Relaxed structures from a DFT study of the Σ5 (310)[001] symmetric tilt grain boundary in fcc Au

They can include metastable forms and reference structures, such as a clean host or a free molecule. Learned potentials proposed many of the starting structures, and made any amorphous part.

One form of the boundary (Au116), relaxed in r2SCAN:
116
Lattice="12.3734 0 0 0 6.5214 0 0 0 25.9551" pbc="T T T"
Au 2.043 5.198 0.096
Au 6.277 5.212 0.123
Au 10.252 5.218 0.145
Au 4.175 3.221 0.744
Au 8.272 3.242 0.814
Au 12.309 3.224 0.757
Au 2.053 1.284 1.283
Au 6.28 1.273 1.507
Au 10.24 1.277 1.528
Au 4.221 5.832 2.011
Au 12.296 5.849 2.015
Au 8.258 5.857 2.256
Au 2.068 3.792 2.609
Au 6.263 3.851 2.703
Au 10.256 3.856 2.723
Au 4.175 1.915 3.395
Au 12.34 1.921 3.42
Au 2.074 6.407 3.704
Au 8.26 1.934 3.756
Au 6.176 6.486 4.134
Au 10.346 6.484 4.144
Au 0.022 4.534 4.597
Au 4.132 4.525 4.585
Au 2.075 2.755 5.309
Au 6.688 3.73 5.402
Au 9.845 3.728 5.419
Au 3.659 0.467 5.841
Au 0.501 0.469 5.858
Au 8.262 6.015 5.951
Au 6.209 1.274 6.663
Au 10.319 1.265 6.674
Au 4.159 3.223 7.116
Au 12.362 3.225 7.126
Au 2.073 5.195 7.504
Au 8.261 3.146 7.556
Au 6.154 5.182 7.84
Au 10.362 5.176 7.865
Au 4.069 0.596 8.537
Au 0.076 0.591 8.557
Au 8.255 0.532 8.651
Au 2.071 2.596 9.004
Au 6.11 2.588 9.245
Au 10.408 2.571 9.249
Au 4.054 4.538 9.732
Au 0.093 4.534 9.753
Au 8.24 4.545 9.977
Au 2.085 6.503 10.446
Au 6.123 6.485 10.503
Au 10.362 6.482 10.516
Au 0.091 1.952 11.137
Au 4.066 1.958 11.115
Au 8.229 1.937 11.164
Au 2.091 3.92 11.776
Au 6.112 3.911 11.823
Au 10.368 3.886 11.774
Au 0.075 5.871 12.414
Au 4.096 5.862 12.461
Au 8.192 5.896 12.464
Au 2.121 1.303 13.122
Au 6.096 1.309 13.101
Au 10.331 1.323 13.073
Au 0.064 3.297 13.734
Au 8.198 3.3 13.721
Au 4.101 3.279 13.791
Au 10.32 5.237 14.26
Au 2.133 5.244 14.506
Au 6.094 5.248 14.485
Au 0.077 0.672 14.993
Au 8.152 0.689 14.989
Au 4.115 0.665 15.233
Au 10.305 2.729 15.586
Au 2.118 2.665 15.701
Au 6.111 2.67 15.68
Au 0.033 4.6 16.398
Au 8.199 4.606 16.373
Au 10.3 0.115 16.682
Au 4.113 4.587 16.734
Au 2.028 0.038 17.122
Au 6.198 0.035 17.111
Au 8.241 1.996 17.563
Au 12.351 1.987 17.575
Au 10.298 3.767 18.287
Au 2.528 2.794 18.397
Au 5.686 2.792 18.38
Au 8.715 6.055 18.818
Au 11.873 6.052 18.835
Au 4.111 0.506 18.928
Au 6.165 5.248 19.64
Au 2.055 5.257 19.652
Au 0.011 3.296 20.104
Au 8.215 3.299 20.093
Au 10.3 1.326 20.481
Au 4.113 3.376 20.533
Au 2.012 1.345 20.842
Au 6.22 1.34 20.817
Au 8.304 5.926 21.514
Au 12.297 5.931 21.535
Au 4.119 5.99 21.629
Au 10.302 3.926 21.982
Au 1.966 3.95 22.226
Au 6.264 3.933 22.222
Au 8.32 1.983 22.709
Au 12.28 1.987 22.73
Au 4.133 1.977 22.955
Au 10.288 0.018 23.424
Au 2.012 0.039 23.494
Au 6.251 0.036 23.48
Au 4.144 4.584 24.141
Au 8.308 4.564 24.092
Au 12.283 4.57 24.114
Au 2.005 2.635 24.751
Au 6.261 2.611 24.801
Au 10.283 2.601 24.753
Au 4.182 0.625 25.441
Au 12.299 0.65 25.392
Au 8.278 0.659 25.439

One form of the boundary (Au74), relaxed in r2SCAN:
74
Lattice="4.1245 6.5214 0 -4.1245 6.5214 0 0 0 24.7759" pbc="T T T"
Au -1.031 2.567 0.442
Au -1.03 9.053 0.518
Au -3.028 7.099 1.113
Au 0.967 7.101 1.112
Au 3.094 5.089 1.725
Au -1.03 5.122 1.84
Au 1.007 3.192 2.57
Au 1.057 9.712 2.577
Au 3.094 7.66 2.835
Au -1.031 7.797 3.176
Au -3.067 5.896 3.797
Au 1.004 5.894 3.797
Au -1.03 10.626 4.352
Au -1.033 4.197 4.591
Au 0.441 1.775 5.044
Au 1.628 8.292 5.048
Au -1.029 8.357 5.914
Au 1.141 4.166 6.39
Au 0.919 10.685 6.395
Au 3.097 6.229 6.492
Au -1.034 5.869 7.031
Au -3.135 7.863 7.72
Au 1.074 7.856 7.719
Au -1.029 3.309 8.214
Au -1.036 9.89 8.325
Au -3.126 5.299 8.979
Au 1.059 5.296 8.973
Au -1.037 7.244 9.633
Au 3.097 7.248 9.594
Au 1.042 9.215 10.248
Au 1.02 2.691 10.279
Au -1.022 4.634 10.908
Au -1.043 11.166 10.919
Au -3.097 6.595 11.573
Au 1.032 6.618 11.56
Au -1.043 2.047 12.243
Au -1.021 8.566 12.242
Au 1.031 10.476 12.83
Au 1.03 3.989 12.906
Au -0.967 5.941 13.5
Au 3.028 5.944 13.501
Au -3.094 7.953 14.113
Au 1.03 7.921 14.228
Au -1.057 3.331 14.965
Au -1.007 9.85 14.958
Au -3.094 5.383 15.223
Au 1.031 5.245 15.564
Au -1.004 7.148 16.185
Au 3.067 7.147 16.185
Au 1.03 2.416 16.74
Au 1.033 8.846 16.979
Au -1.628 4.751 17.436
Au -0.441 11.268 17.432
Au 1.029 4.686 18.302
Au -0.919 2.358 18.783
Au -1.141 8.876 18.778
Au -3.097 6.814 18.88
Au 1.034 7.174 19.419
Au -1.074 5.187 20.107
Au 3.135 5.179 20.108
Au 1.029 9.734 20.602
Au 1.036 3.153 20.713
Au -1.059 7.747 21.361
Au 3.126 7.744 21.367
Au -3.097 5.795 21.982
Au 1.037 5.799 22.021
Au -1.042 3.828 22.636
Au -1.02 10.352 22.667
Au 1.043 1.877 23.307
Au 1.022 8.409 23.296
Au -1.032 6.424 23.948
Au 3.097 6.447 23.961
Au 1.021 4.477 24.63
Au 1.043 10.996 24.631

One form of the boundary (Au40), relaxed in r2SCAN:
{"group": "Pmn2_1", "cell": {"a": 4.124, "b": 6.521, "c": 26.921}, "sites": [["Au", "2a", 0, 0.0005, 0.1584], ["Au", "2a", 0, 0.0015, 0.921], ["Au", "2a", 0, 0.0989, 0.5858], ["Au", "2a", 0, 0.1227, 0.8255], ["Au", "2a", 0, 0.2017, 0.3094], ["Au", "2a", 0, 0.202, 0.0609], ["Au", "2a", 0, 0.2963, 0.682], ["Au", "2a", 0, 0.2979, 0.4399], ["Au", "2a", 0, 0.3948, 0.2062], ["Au", "2a", 0, 0.4019, 0.9621], ["Au", "2a", 0, 0.5001, 0.5373], ["Au", "2a", 0, 0.5012, 0.7748], ["Au", "2a", 0, 0.5994, 0.1099], ["Au", "2a", 0, 0.6231, 0.8702], ["Au", "2a", 0, 0.7015, 0.3862], ["Au", "2a", 0, 0.7016, 0.6348], ["Au", "2a", 0, 0.7967, 0.0137], ["Au", "2a", 0, 0.7981, 0.2558], ["Au", "2a", 0, 0.8944, 0.4895], ["Au", "2a", 0, 0.9015, 0.7336]]}

One form of the boundary (Au40), relaxed in r2SCAN:
{"group": "Pmn2_1", "cell": {"a": 4.124, "b": 6.521, "c": 26.921}, "sites": [["Au", "2a", 0, 0.0007, 0.9146], ["Au", "2a", 0, 0.0972, 0.3394], ["Au", "2a", 0, 0.1046, 0.5835], ["Au", "2a", 0, 0.203, 0.8171], ["Au", "2a", 0, 0.2042, 0.0593], ["Au", "2a", 0, 0.2972, 0.4382], ["Au", "2a", 0, 0.298, 0.6866], ["Au", "2a", 0, 0.3778, 0.2028], ["Au", "2a", 0, 0.4018, 0.9631], ["Au", "2a", 0, 0.4974, 0.2983], ["Au", "2a", 0, 0.4988, 0.5357], ["Au", "2a", 0, 0.599, 0.1108], ["Au", "2a", 0, 0.6066, 0.8668], ["Au", "2a", 0, 0.7015, 0.6331], ["Au", "2a", 0, 0.7025, 0.391], ["Au", "2a", 0, 0.7991, 0.0121], ["Au", "2a", 0, 0.7994, 0.7634], ["Au", "2a", 0, 0.8757, 0.2475], ["Au", "2a", 0, 0.8999, 0.4872], ["Au", "2a", 0, 0.9993, 0.1522]]}

One form of the boundary (Au74), relaxed in r2SCAN:
74
Lattice="4.1245 6.5214 0 -4.1245 6.5214 0 0 0 24.776" pbc="T T T"
Au -1.031 9.086 0.414
Au -1.03 2.53 0.491
Au -3.157 7.1 1.084
Au 1.096 7.098 1.085
Au -1.031 5.088 1.697
Au 3.095 5.119 1.811
Au 1.008 9.712 2.544
Au 1.056 3.189 2.551
Au -1.031 7.659 2.807
Au 3.094 7.797 3.148
Au -3.122 5.893 3.768
Au 1.059 5.894 3.768
Au -1.03 4.108 4.326
Au -1.033 10.715 4.562
Au -2.495 8.288 5.022
Au 0.439 8.292 5.018
Au -1.029 1.836 5.885
Au 0.921 4.162 6.366
Au 1.139 10.687 6.362
Au -1.028 6.226 6.474
Au 3.091 5.87 7.002
Au -3.052 7.859 7.693
Au 0.991 7.866 7.694
Au -1.029 9.832 8.187
Au -1.036 3.371 8.297
Au -3.065 5.298 8.944
Au 0.999 5.301 8.95
Au -1.028 7.25 9.566
Au 3.088 7.246 9.606
Au 1.042 2.695 10.221
Au 1.021 9.214 10.252
Au -1.043 4.646 10.891
Au -1.021 11.157 10.88
Au -3.092 6.62 11.532
Au 1.027 6.597 11.546
Au -1.021 2.046 12.215
Au -1.042 8.57 12.215
Au 1.031 3.956 12.802
Au 1.03 10.512 12.879
Au -1.096 5.945 13.473
Au 3.157 5.943 13.472
Au 1.031 7.955 14.085
Au -3.095 7.923 14.199
Au -1.008 3.331 14.932
Au -1.056 9.854 14.939
Au 1.031 5.384 15.195
Au -3.094 5.246 15.536
Au -1.059 7.148 16.156
Au 3.122 7.15 16.156
Au 1.03 8.935 16.713
Au 1.033 2.328 16.95
Au -0.439 4.751 17.406
Au 2.495 4.755 17.41
Au 1.029 11.207 18.273
Au -1.139 2.356 18.75
Au -0.921 8.88 18.754
Au 1.028 6.816 18.862
Au -3.091 7.173 19.39
Au -0.991 5.177 20.082
Au 3.052 5.184 20.081
Au 1.029 3.211 20.575
Au 1.036 9.672 20.685
Au -0.999 7.742 21.338
Au 3.065 7.745 21.332
Au -3.088 5.797 21.994
Au 1.028 5.793 21.954
Au -1.021 3.829 22.64
Au -1.042 10.347 22.609
Au 1.021 1.886 23.268
Au 1.043 8.397 23.279
Au -1.027 6.445 23.934
Au 3.092 6.423 23.92
Au 1.042 4.473 24.603
Au 1.021 10.996 24.603

One form of the boundary (Au116), relaxed in r2SCAN:
116
Lattice="8.249 -6.5214 0 4.1245 6.5214 0 0 0 25.9541" pbc="T T T"
Au 4.121 -2.89 0.49
Au 8.202 -2.88 0.496
Au 4.062 3.625 0.456
Au 6.16 -4.827 1.15
Au 1.98 1.674 1.134
Au 6.184 1.675 1.153
Au 4.111 -0.274 1.79
Au 8.231 -0.275 1.828
Au 4.046 6.22 1.78
Au 6.159 4.28 2.349
Au 6.183 -2.216 2.449
Au 10.207 -2.231 2.486
Au 4.031 2.334 3.031
Au 8.2 -4.137 3.136
Au 8.292 2.329 3.172
Au 1.993 0.319 3.674
Au 6.243 0.292 3.742
Au 10.24 0.351 3.727
Au 4.092 -1.583 4.415
Au 4.051 4.887 4.401
Au 6.131 2.979 4.847
Au 6.297 -3.209 5.089
Au 8.312 -1.241 5.099
Au 1.98 3.104 5.111
Au 8.241 -5.648 5.527
Au 3.972 0.988 5.519
Au 6.654 0.774 6.445
Au 9.64 0.977 6.372
Au 2.057 -0.964 6.494
Au 8.031 3.37 6.847
Au 4.297 3.383 6.917
Au 8.292 -3.434 7.115
Au 10.366 -1.506 7.48
Au 6.151 -1.679 7.622
Au 8.392 -6.229 8.215
Au 4.105 0.222 8.166
Au 8.242 0.141 8.553
Au 2.214 2.277 8.716
Au 6.173 2.265 8.806
Au 6.169 -4.298 8.86
Au 4.087 -2.359 9.538
Au 4.193 4.256 9.534
Au 8.313 -2.398 9.687
Au 2.131 -0.359 10.128
Au 10.416 -0.363 10.222
Au 6.117 -0.407 10.261
Au 8.345 -4.957 10.825
Au 4.141 1.601 10.784
Au 8.251 1.608 10.91
Au 6.209 -3.013 11.526
Au 10.393 -2.984 11.517
Au 6.189 3.531 11.469
Au 4.111 -1.043 12.16
Au 8.28 -1.013 12.18
Au 4.208 5.508 12.153
Au 2.128 0.942 12.815
Au 6.178 0.919 12.818
Au 10.364 0.917 12.798
Au 8.312 -3.625 13.433
Au 4.172 2.88 13.473
Au 8.253 2.89 13.467
Au 6.19 -1.675 14.13
Au 10.393 -1.674 14.111
Au 6.213 4.827 14.127
Au 8.328 -6.22 14.757
Au 4.143 0.275 14.805
Au 8.262 0.274 14.767
Au 6.215 -4.28 15.326
Au 6.191 2.216 15.426
Au 2.167 2.231 15.463
Au 8.342 -2.334 16.008
Au 4.082 -2.329 16.149
Au 4.174 4.137 16.113
Au 2.133 -0.351 16.704
Au 6.13 -0.292 16.719
Au 10.381 -0.319 16.651
Au 8.322 -4.887 17.378
Au 8.282 1.583 17.392
Au 6.243 -2.979 17.824
Au 10.393 -3.104 18.088
Au 4.062 1.241 18.076
Au 6.077 3.209 18.066
Au 8.401 -0.988 18.496
Au 4.132 5.648 18.504
Au 2.733 -0.977 19.349
Au 5.72 -0.774 19.422
Au 10.317 0.964 19.471
Au 4.342 -3.37 19.824
Au 8.076 -3.383 19.894
Au 4.082 3.434 20.092
Au 2.007 1.506 20.457
Au 6.223 1.679 20.599
Au 8.268 -0.222 21.144
Au 3.982 6.229 21.192
Au 4.132 -0.141 21.53
Au 10.159 -2.277 21.693
Au 6.201 -2.265 21.783
Au 6.204 4.298 21.837
Au 8.181 -4.256 22.511
Au 8.287 2.359 22.515
Au 4.061 2.398 22.664
Au 10.243 0.359 23.105
Au 1.957 0.363 23.199
Au 6.256 0.407 23.238
Au 8.233 -1.601 23.761
Au 4.028 4.957 23.802
Au 4.123 -1.608 23.887
Au 6.185 -3.531 24.446
Au 1.98 2.984 24.494
Au 6.165 3.013 24.503
Au 8.166 -5.508 25.13
Au 8.263 1.043 25.137
Au 4.093 1.013 25.157
Au 2.009 -0.917 25.776
Au 6.196 -0.919 25.795
Au 10.245 -0.942 25.792

The boundary's supercell (Au74), relaxed in r2SCAN:
74
Lattice="4.1245 6.5214 0 -4.1245 6.5214 0 0 0 24.7819" pbc="T T T"
Au -1.028 2.618 0.469
Au -1.035 9.093 0.544
Au -3.03 7.135 1.147
Au 0.964 7.135 1.148
Au 3.087 5.134 1.752
Au -1.031 5.187 1.893
Au 0.992 3.248 2.551
Au 1.063 9.766 2.556
Au 3.09 7.705 2.861
Au -1.035 7.811 3.218
Au -3.111 5.92 3.85
Au 1.044 5.925 3.857
Au -1.034 10.544 4.346
Au -1.033 4.277 4.654
Au 0.478 1.875 5.028
Au 1.585 8.402 5.032
Au -1.032 8.33 5.988
Au 3.09 6.288 6.255
Au 1.178 4.196 6.441
Au 0.879 10.727 6.444
Au -1.031 5.846 7.101
Au -3.19 7.798 7.717
Au 1.127 7.799 7.718
Au -1.028 3.28 8.245
Au -1.035 9.856 8.372
Au -3.124 5.268 9.037
Au 1.059 5.265 9.027
Au 3.098 7.212 9.645
Au -1.038 7.216 9.651
Au 1.019 2.645 10.293
Au 1.046 9.17 10.265
Au -1.018 4.592 10.952
Au -1.044 11.128 10.958
Au -3.091 6.557 11.614
Au 1.029 6.581 11.599
Au -1.043 2.006 12.275
Au -1.018 8.52 12.255
Au 1.035 3.95 12.935
Au 1.028 10.424 12.859
Au -0.964 5.908 13.539
Au 3.03 5.908 13.538
Au -3.087 7.909 14.143
Au 1.031 7.856 14.284
Au -1.063 3.277 14.947
Au -0.992 9.795 14.942
Au -3.09 5.338 15.251
Au 1.035 5.232 15.609
Au -1.044 7.118 16.248
Au 3.111 7.123 16.241
Au 1.034 2.499 16.737
Au 1.033 8.766 17.045
Au -1.585 4.641 17.423
Au -0.478 11.168 17.419
Au 1.032 4.712 18.379
Au -3.09 6.755 18.646
Au -0.879 2.316 18.835
Au -1.178 8.847 18.832
Au 1.031 7.196 19.492
Au -1.127 5.243 20.109
Au 3.19 5.244 20.107
Au 1.028 9.763 20.636
Au 1.035 3.187 20.763
Au -1.059 7.778 21.418
Au 3.124 7.775 21.428
Au -3.098 5.831 22.036
Au 1.038 5.827 22.042
Au -1.046 3.872 22.656
Au -1.019 10.398 22.684
Au 1.044 1.915 23.349
Au 1.018 8.45 23.343
Au -1.029 6.461 23.99
Au 3.091 6.486 24.005
Au 1.018 4.523 24.646
Au 1.043 11.037 24.666

The boundary's supercell (Au74), relaxed in r2SCAN:
74
Lattice="4.1245 6.5214 0 -4.1245 6.5214 0 0 0 24.7819" pbc="T T T"
Au -1.03 2.583 0.473
Au -1.033 9.063 0.551
Au -3.029 7.107 1.146
Au 0.965 7.108 1.145
Au 3.088 5.101 1.753
Au -1.029 5.147 1.879
Au 0.997 3.212 2.582
Au 1.06 9.733 2.582
Au 3.09 7.668 2.862
Au -1.033 7.801 3.214
Au -3.085 5.898 3.835
Au 1.019 5.898 3.842
Au -1.031 10.584 4.37
Au -1.035 4.224 4.644
Au 0.449 1.806 5.055
Au 1.604 8.332 5.054
Au -1.036 8.341 5.966
Au 1.152 4.164 6.432
Au 3.087 6.25 6.414
Au 0.902 10.694 6.438
Au -1.033 5.857 7.083
Au -3.163 7.841 7.742
Au 1.097 7.844 7.74
Au -1.029 3.308 8.265
Au -1.036 9.88 8.367
Au -3.13 5.295 9.022
Au 1.065 5.293 9.01
Au 3.096 7.243 9.644
Au -1.038 7.236 9.658
Au 1.022 2.68 10.308
Au 1.041 9.205 10.278
Au -1.018 4.626 10.948
Au -1.044 11.159 10.958
Au -3.094 6.587 11.612
Au 1.03 6.608 11.595
Au -1.043 2.038 12.278
Au -1.018 8.554 12.264
Au 1.033 3.98 12.941
Au 1.03 10.46 12.864
Au -0.965 5.935 13.536
Au 3.029 5.936 13.537
Au -3.088 7.942 14.144
Au 1.029 7.896 14.27
Au -1.06 3.31 14.973
Au -0.997 9.83 14.973
Au -3.09 5.374 15.252
Au 1.033 5.242 15.605
Au -1.019 7.144 16.233
Au 3.085 7.145 16.226
Au 1.031 2.459 16.761
Au 1.035 8.818 17.035
Au -1.604 4.71 17.445
Au -0.449 11.237 17.446
Au 1.036 4.701 18.357
Au -0.902 2.348 18.829
Au -3.087 6.793 18.804
Au -1.152 8.878 18.823
Au 1.033 7.185 19.474
Au -1.097 5.198 20.131
Au 3.163 5.201 20.133
Au 1.029 9.735 20.656
Au 1.036 3.163 20.758
Au 3.13 7.748 21.413
Au -1.065 7.75 21.401
Au -3.096 5.8 22.034
Au 1.038 5.807 22.049
Au -1.041 3.838 22.669
Au -1.022 10.363 22.699
Au 1.044 1.884 23.348
Au 1.018 8.417 23.339
Au -1.03 6.434 23.986
Au 3.094 6.456 24.002
Au 1.018 4.489 24.655
Au 1.043 11.005 24.669

The boundary's supercell (Au72), relaxed in r2SCAN:
72
Lattice="4.1245 6.5214 0 -4.1245 6.5214 0 0 0 24.7819" pbc="T T T"
Au -1.041 2.64 0.621
Au -1.051 9.183 0.587
Au -3.131 7.259 1.268
Au 1.038 7.257 1.27
Au 3.08 5.348 1.836
Au -1.042 5.275 1.886
Au 0.962 3.3 2.545
Au 1.077 9.803 2.559
Au -1.048 7.828 3.231
Au -3.147 5.91 3.824
Au 1.074 5.936 3.824
Au -1.048 10.505 4.34
Au -1.017 4.265 4.634
Au 0.441 1.85 4.885
Au 1.673 8.377 4.892
Au -1.006 8.285 5.98
Au 3.105 6.253 6.086
Au 0.902 10.648 6.442
Au 1.172 4.113 6.463
Au -1.021 5.793 7.115
Au -3.217 7.716 7.646
Au 1.185 7.698 7.65
Au -1.024 3.212 8.278
Au -1.015 9.773 8.382
Au -3.109 5.193 9.054
Au 1.07 5.191 9.06
Au -1.026 7.147 9.661
Au 3.116 7.132 9.655
Au 1.032 2.558 10.305
Au 1.06 9.083 10.288
Au -1.01 4.505 11.024
Au -1.022 11.033 11.012
Au -3.078 6.464 11.649
Au 1.045 6.496 11.639
Au -1.028 1.912 12.33
Au -1.008 8.424 12.305
Au 1.051 3.86 12.978
Au 1.041 10.403 13.012
Au -1.038 5.786 13.661
Au 3.131 5.784 13.659
Au -3.08 7.695 14.227
Au 1.042 7.768 14.277
Au -1.077 3.24 14.95
Au -0.962 9.743 14.936
Au 1.048 5.215 15.622
Au -1.074 7.107 16.215
Au 3.147 7.132 16.215
Au 1.048 2.538 16.731
Au 1.017 8.778 17.025
Au -1.673 4.666 17.283
Au -0.441 11.192 17.276
Au 1.006 4.758 18.371
Au -3.105 6.79 18.477
Au -0.902 2.395 18.833
Au -1.172 8.93 18.854
Au 1.021 7.25 19.506
Au -1.185 5.345 20.041
Au 3.217 5.327 20.037
Au 1.024 9.831 20.669
Au 1.015 3.27 20.773
Au 3.109 7.849 21.445
Au -1.07 7.852 21.451
Au -3.116 5.911 22.046
Au 1.026 5.896 22.052
Au -1.06 3.96 22.678
Au -1.032 10.485 22.696
Au 1.022 2.01 23.403
Au 1.01 8.537 23.415
Au -1.045 6.547 24.03
Au 3.078 6.578 24.04
Au 1.008 4.619 24.696
Au 1.028 11.131 24.721

The boundary's supercell (Au76), relaxed in r2SCAN:
76
Lattice="4.1245 6.5214 0 -4.1245 6.5214 0 0 0 24.7819" pbc="T T T"
Au -0.002 2.549 0.483
Au -0.001 9.071 0.483
Au -2.064 7.087 1.107
Au 2.061 7.087 1.107
Au -0.002 5.155 1.723
Au -0.001 11.677 1.723
Au -2.063 9.625 2.372
Au 2.061 9.623 2.375
Au 0.001 1.205 3.038
Au -0.001 7.726 3.036
Au -2.063 5.754 3.659
Au 2.062 5.755 3.657
Au 0 3.74 4.117
Au -0.001 10.26 4.117
Au 0.003 6.369 5.396
Au 0 12.889 5.396
Au -2.061 8.583 5.458
Au 2.063 8.584 5.461
Au 0.001 3.843 6.728
Au 0.002 10.363 6.728
Au -2.06 5.846 7.166
Au 2.064 5.845 7.168
Au 0.002 1.283 7.742
Au 0.001 7.804 7.743
Au -2.06 9.703 8.453
Au 2.064 9.704 8.455
Au 0.002 5.25 9.111
Au 0.002 11.772 9.111
Au -2.06 7.174 9.71
Au 2.064 7.174 9.71
Au 0.002 2.626 10.328
Au 0.002 9.147 10.328
Au -2.06 4.588 10.977
Au 2.065 4.587 10.976
Au 0.001 0.044 11.61
Au 0.003 6.565 11.61
Au -2.061 8.538 12.234
Au 2.064 8.539 12.234
Au 0.001 3.972 12.874
Au 0.002 10.494 12.874
Au -2.061 5.956 13.498
Au 2.064 5.956 13.498
Au 0.001 1.366 14.114
Au 0.002 7.887 14.114
Au -2.061 3.419 14.766
Au 2.063 3.418 14.763
Au 0.001 5.317 15.427
Au -0.001 11.838 15.429
Au -2.062 7.287 16.048
Au 2.063 7.289 16.05
Au 0.001 2.783 16.508
Au 0 9.303 16.508
Au 0 0.154 17.787
Au 2.061 4.46 17.849
Au -0.003 6.673 17.787
Au -2.063 4.459 17.852
Au -0.002 2.679 19.119
Au -0.001 9.2 19.119
Au -2.064 7.198 19.559
Au 2.06 7.197 19.557
Au -0.001 5.238 20.134
Au -0.002 11.76 20.133
Au -2.064 3.339 20.845
Au 2.06 3.339 20.844
Au -0.002 1.271 21.502
Au -0.002 7.793 21.502
Au -2.064 5.868 22.101
Au 2.06 5.869 22.101
Au -0.002 3.896 22.719
Au -0.002 10.417 22.719
Au -2.065 8.455 23.367
Au 2.06 8.455 23.368
Au -0.003 6.478 24.001
Au -0.001 12.999 24.001
Au -2.064 4.503 24.625
Au 2.061 4.504 24.625

The cleaved cell (Au74), relaxed in r2SCAN:
74
Lattice="4.1245 6.5214 0 -4.1245 6.5214 0 0 0 37.7819" pbc="T T F"
Au -1.029 9.851 7.119
Au -3.125 5.22 7.61
Au 1.063 5.216 7.587
Au -1.033 7.125 8.003
Au 3.093 7.071 8.092
Au 0.907 2.468 8.531
Au 1.155 9.003 8.544
Au -1.014 4.478 9.277
Au -1.054 11.098 9.56
Au -3.026 6.574 10.088
Au 0.974 6.601 10.073
Au -1.027 1.989 10.659
Au -1.022 8.536 10.731
Au 1.076 10.399 11.285
Au 0.994 3.938 11.376
Au -0.98 5.892 11.98
Au 3.011 5.908 12.019
Au -3.115 7.897 12.603
Au 1.027 7.836 12.746
Au -1.071 3.251 13.368
Au -0.999 9.792 13.388
Au -3.094 5.311 13.706
Au 1.003 5.247 14.076
Au -1.081 7.122 14.712
Au 3.123 7.103 14.717
Au 1.027 2.547 15.173
Au 1.032 8.751 15.48
Au -1.549 4.609 15.851
Au -0.486 11.129 15.868
Au 1.041 4.746 16.85
Au -3.088 6.739 16.994
Au -0.86 2.296 17.275
Au -1.196 8.816 17.276
Au 1.034 7.236 17.953
Au -1.137 5.313 18.537
Au 3.206 5.315 18.543
Au 1.034 9.818 19.041
Au 1.035 3.224 19.2
Au -1.051 7.829 19.889
Au 3.121 7.829 19.884
Au -3.089 5.882 20.48
Au 1.034 5.874 20.483
Au -1.045 3.938 21.097
Au -1.012 10.461 21.093
Au 1.039 1.988 21.789
Au 1.03 8.523 21.781
Au 3.093 6.547 22.449
Au -1.025 6.54 22.46
Au 1.024 4.599 23.075
Au 1.047 11.118 23.094
Au -1.025 2.649 23.713
Au -1.03 9.175 23.715
Au -3.084 7.225 24.382
Au 1.028 7.22 24.381
Au 3.098 5.232 25.013
Au -1.029 5.262 25.073
Au 1.016 3.315 25.675
Au 1.054 9.831 25.682
Au 3.096 7.869 26.297
Au -1.025 7.828 26.38
Au -3.089 5.935 26.993
Au 1.034 5.932 26.999
Au -1.03 10.422 27.603
Au -1.026 4.211 27.761
Au 0.972 2.03 28.187
Au 1.1 8.547 28.192
Au 3.098 6.428 28.877
Au 0.806 10.935 29.742
Au 1.273 4.409 29.759
Au -1.021 8.755 30.087
Au -1.026 2.752 30.203
Au -1.022 5.749 30.344
Au -3.258 7.238 30.652
Au 1.213 7.235 30.663

The cleaved cell (Au74), relaxed in r2SCAN:
74
Lattice="4.1245 6.5214 0 -4.1245 6.5214 0 0 0 37.7819" pbc="T T F"
Au -1.027 8.577 7.112
Au 1.074 3.953 7.591
Au 0.996 10.475 7.611
Au -1.024 5.856 8.01
Au 3.097 5.821 8.099
Au -3.199 7.741 8.577
Au 1.149 7.738 8.567
Au -1.022 3.209 9.274
Au -1.043 9.829 9.556
Au -3.032 5.305 10.089
Au 0.969 5.303 10.079
Au -1.038 7.25 10.713
Au 3.099 7.232 10.662
Au 1.065 9.167 11.313
Au 0.996 2.645 11.35
Au -1.023 4.606 12.001
Au -1.046 11.147 12.027
Au -3.103 6.557 12.669
Au 1.035 6.587 12.656
Au -1.048 2.001 13.302
Au -1.016 8.542 13.314
Au 1.038 10.437 13.919
Au 1.021 3.968 13.987
Au -0.97 5.931 14.595
Au 3.025 5.912 14.604
Au -3.095 7.923 15.181
Au 1.029 7.862 15.339
Au -1.067 3.286 15.951
Au -0.999 9.811 15.974
Au -3.091 5.357 16.314
Au 1.025 5.265 16.668
Au -1.065 7.135 17.305
Au 3.122 7.12 17.303
Au 1.019 2.555 17.764
Au 1.038 8.752 18.092
Au -1.534 4.6 18.434
Au -0.49 11.126 18.451
Au 1.047 4.747 19.45
Au -3.077 6.737 19.549
Au -0.857 2.293 19.872
Au -1.204 8.831 19.876
Au 1.028 7.233 20.552
Au -1.146 5.321 21.117
Au 3.223 5.324 21.123
Au 1.038 9.823 21.633
Au 1.028 3.224 21.806
Au -1.05 7.834 22.485
Au 3.114 7.836 22.486
Au -3.09 5.883 23.068
Au 1.037 5.864 23.064
Au -1.05 3.926 23.685
Au -1.008 10.448 23.684
Au 1.034 1.961 24.399
Au 1.031 8.504 24.39
Au -1.021 6.528 25.036
Au 3.089 6.53 25.042
Au 1.035 4.583 25.634
Au 1.033 11.102 25.66
Au -1.027 2.604 26.336
Au -1.03 9.122 26.34
Au -3.092 7.215 27.037
Au 1.035 7.202 27.035
Au -1.031 5.254 27.604
Au 3.099 5.253 27.611
Au 1.034 3.333 28.191
Au 1.034 9.83 28.205
Au -1.023 7.647 29.068
Au 3.09 7.646 29.077
Au -3.09 5.796 29.727
Au 1.033 5.791 29.754
Au -1.035 3.906 30.166
Au -1.022 10.43 30.178
Au 1.039 2.065 30.644
Au 1.028 8.568 30.669
